Relaxed structures: Pnma ZrPtGe(100) on I4/mmm Gd2BiO2(001)

1 cell of ZrPtGe(100) on 2 of Gd2BiO2(001), with [010] along [010]; the film is strained by +1.0% and −2.4% in the plane and +0.9% along its normal. The learned potential PET-MAD placed the film on the substrate, for up to three pairs of terminations. DFT then relaxed up to 6 Å on each side of the interface, with the rest of the substrate held and the rest of the film rigid, and the same atoms of each slab alone.

The interface (4 Bi, 8 Gd, 8 Ge, 8 O, 8 Pt and 8 Zr atoms), relaxed in r2SCAN+rVV10:
44
Lattice="3.8821 0 0 0 7.7642 0 0 0 38.4" pbc="T T F"
Gd 1.939 1.944 6.845
Gd 1.939 5.826 6.845
O 1.94 0.002 7.799
O 3.88 1.944 7.796
O 1.94 3.884 7.799
O 3.88 5.827 7.796
Gd 3.878 0.002 9.019
Gd 3.878 3.884 9.019
Bi 1.941 1.941 11.069
Bi 1.941 5.823 11.069
Gd 3.881 0.029 13.19
Gd 3.881 3.881 13.153
O 1.94 3.881 14.287
O 3.881 5.841 14.31
O 1.94 0.028 14.37
O 3.881 1.953 14.364
Gd 1.939 5.803 15.399
Gd 1.94 1.989 15.455
Bi 3.879 4.018 17.502
Bi 1.935 7.696 17.963
Zr 3.877 1.773 19.346
Zr 1.937 4.942 19.662
Pt 1.937 0.011 20.72
Ge 1.936 2.53 21.135
Ge 3.878 6.283 21.108
Pt 3.877 3.898 21.91
Zr 3.877 0.96 22.72
Zr 1.937 5.898 23.11
Pt 1.937 2.921 23.819
Ge 3.878 4.359 24.548
Ge 1.936 0.501 24.626
Pt 3.876 6.796 25.284
Zr 3.877 2.012 26.051
Zr 1.937 4.844 26.451
Pt 1.935 0.077 27.223
Ge 1.939 2.485 27.937
Ge 3.875 6.391 27.88
Pt 3.881 3.964 28.615
Zr 3.878 1.013 29.496
Zr 1.937 5.822 29.854
Pt 1.937 2.925 30.427
Ge 3.88 4.257 31.354
Pt 3.879 6.867 31.531
Ge 1.937 0.695 31.65

The strained slab of Pnma ZrPtGe(100) alone (8 Ge, 8 Pt and 8 Zr atoms), relaxed in r2SCAN+rVV10:
24
Lattice="3.8821 0 0 0 7.7642 0 0 0 25.6" pbc="T T F"
Zr 3.879 1.773 6.715
Zr 1.938 4.86 6.993
Pt 1.938 0.098 7.674
Ge 3.879 6.385 8.158
Ge 1.938 2.54 8.45
Pt 3.879 3.982 9.138
Zr 3.879 0.959 9.892
Zr 1.938 5.945 10.238
Pt 1.938 2.935 11.04
Ge 3.879 4.388 11.712
Ge 1.937 0.505 11.798
Pt 3.877 6.806 12.458
Zr 3.879 2.021 13.225
Zr 1.939 4.853 13.626
Pt 1.937 0.086 14.397
Ge 1.94 2.494 15.111
Ge 3.877 6.4 15.054
Pt 0.001 3.973 15.789
Zr 3.879 1.022 16.671
Zr 1.938 5.832 17.029
Pt 1.939 2.934 17.601
Ge 3.881 4.266 18.528
Pt 3.881 6.876 18.705
Ge 1.939 0.704 18.824

The interface (4 Bi, 8 Gd, 8 Ge, 8 O, 8 Pt and 8 Zr atoms), relaxed in r2SCAN+rVV10:
44
Lattice="3.8821 0 0 0 7.7642 0 0 0 40.32" pbc="T T F"
Bi 3.873 0 7.456
Bi 3.873 3.882 7.456
Gd 1.93 1.942 9.919
Gd 1.93 5.824 9.919
O 1.932 0.001 11.023
O 3.873 1.943 11.024
O 1.932 3.883 11.023
O 3.873 5.825 11.024
Gd 3.871 0.003 12.102
Gd 3.871 3.885 12.102
Bi 1.941 1.941 14.303
Bi 1.941 5.823 14.303
Gd 3.879 0.046 16.543
Gd 3.879 3.876 16.521
O 3.878 5.84 17.58
O 1.938 0.038 17.686
O 3.879 1.969 17.736
O 1.938 3.881 17.65
Gd 1.937 5.827 18.731
Gd 1.938 1.96 18.831
Pt 3.873 5.414 21.023
Ge 3.872 0.158 21.07
Ge 1.931 3.852 21.218
Pt 1.93 1.433 22.003
Zr 1.931 6.383 22.716
Zr 3.872 3.387 23.128
Pt 3.871 0.454 23.959
Ge 1.93 1.905 24.607
Ge 3.871 5.769 24.642
Pt 1.93 4.335 25.331
Zr 1.93 7.305 26.113
Zr 3.872 2.372 26.514
Pt 3.87 5.356 27.281
Ge 3.871 0.021 28.022
Ge 1.929 3.904 27.971
Pt 1.933 1.487 28.626
Zr 1.926 6.218 29.559
Zr 3.868 3.464 29.87
Pt 3.869 0.367 30.6
Ge 1.925 1.854 31.165
Ge 3.867 5.741 31.705
Pt 1.926 4.22 32.054
Zr 1.924 7.385 32.73
Zr 3.863 2.427 32.984

The strained slab of Pnma ZrPtGe(100) alone (8 Ge, 8 Pt and 8 Zr atoms), relaxed in r2SCAN+rVV10:
24
Lattice="3.8821 0 0 0 7.7642 0 0 0 25.6" pbc="T T F"
Pt 3.867 5.439 6.762
Ge 1.926 3.836 6.879
Ge 3.867 0.21 7.147
Pt 1.926 1.519 7.933
Zr 1.926 6.303 8.558
Zr 3.867 3.497 8.955
Pt 3.867 0.482 9.815
Ge 1.926 1.95 10.461
Ge 3.867 5.824 10.504
Pt 1.926 4.367 11.199
Zr 1.926 7.355 11.967
Zr 3.868 2.422 12.368
Pt 3.865 5.406 13.136
Ge 1.925 3.954 13.825
Ge 3.867 0.071 13.876
Pt 1.928 1.537 14.48
Zr 1.921 6.268 15.414
Zr 3.864 3.514 15.724
Pt 3.865 0.417 16.454
Ge 1.921 1.904 17.019
Ge 3.863 5.791 17.559
Pt 1.922 4.269 17.908
Zr 1.92 7.435 18.584
Zr 3.859 2.477 18.838

The interface (4 Bi, 8 Gd, 8 Ge, 8 O, 8 Pt and 8 Zr atoms), relaxed in r2SCAN+rVV10:
44
Lattice="3.8821 0 0 0 7.7642 0 0 0 38.4" pbc="T T F"
Bi 3.873 0 6.533
Bi 3.873 3.882 6.533
Gd 1.93 1.942 8.997
Gd 1.93 5.824 8.997
O 1.932 0.001 10.101
O 3.873 1.943 10.101
O 1.932 3.883 10.101
O 3.873 5.825 10.101
Gd 3.871 0.003 11.18
Gd 3.871 3.885 11.18
Bi 1.941 1.941 13.38
Bi 1.941 5.823 13.38
Gd 0.001 3.757 15.224
Gd 0.002 0.123 15.322
O 1.943 0.11 16.385
O 0.002 5.553 16.525
O 0.002 2.146 16.756
Gd 1.943 6.04 17.532
Gd 1.943 1.589 18.05
O 1.943 3.854 18.214
Zr 0.002 4.06 19.232
Pt 0.003 6.976 19.806
Ge 0.003 1.639 20.449
Ge 1.944 5.663 20.671
Pt 1.944 3.139 21.354
Zr 1.944 0.27 22.073
Zr 0.003 5.096 22.525
Pt 0.003 2.162 23.281
Ge 1.945 3.599 23.963
Ge 0.002 7.489 23.974
Pt 1.943 6.041 24.693
Zr 1.944 1.257 25.46
Zr 0.004 4.088 25.86
Pt 0.002 7.072 26.628
Ge 1.942 5.623 27.301
Ge 0.004 1.738 27.362
Pt 1.946 3.187 28.031
Zr 1.943 0.257 28.828
Zr 0.002 5.07 29.259
Pt 0.005 2.28 29.93
Ge 1.945 3.662 30.972
Pt 1.942 6.07 30.986
Ge 0 7.595 30.954
Zr 1.941 1.269 31.959

The strained slab of Pnma ZrPtGe(100) alone (8 Ge, 8 Pt and 8 Zr atoms), relaxed in r2SCAN+rVV10:
24
Lattice="3.8821 0 0 0 7.7642 0 0 0 25.6" pbc="T T F"
Zr 0.009 4.175 6.538
Ge 1.95 5.625 7.526
Pt 0.009 7.101 7.499
Ge 0.009 1.75 7.569
Pt 1.95 3.16 8.452
Zr 1.95 0.331 9.234
Zr 0.009 5.167 9.637
Pt 0.01 2.231 10.405
Ge 1.951 3.661 11.099
Ge 0.009 7.544 11.155
Pt 1.949 6.095 11.834
Zr 1.951 1.311 12.601
Zr 0.01 4.142 13.002
Pt 0.008 7.126 13.769
Ge 1.949 5.677 14.442
Ge 0.01 1.792 14.504
Pt 1.953 3.241 15.172
Zr 1.95 0.311 15.969
Zr 0.009 5.124 16.4
Pt 0.012 2.334 17.071
Ge 1.952 3.716 18.113
Pt 1.949 6.124 18.127
Ge 0.007 7.649 18.095
Zr 1.947 1.323 19.1
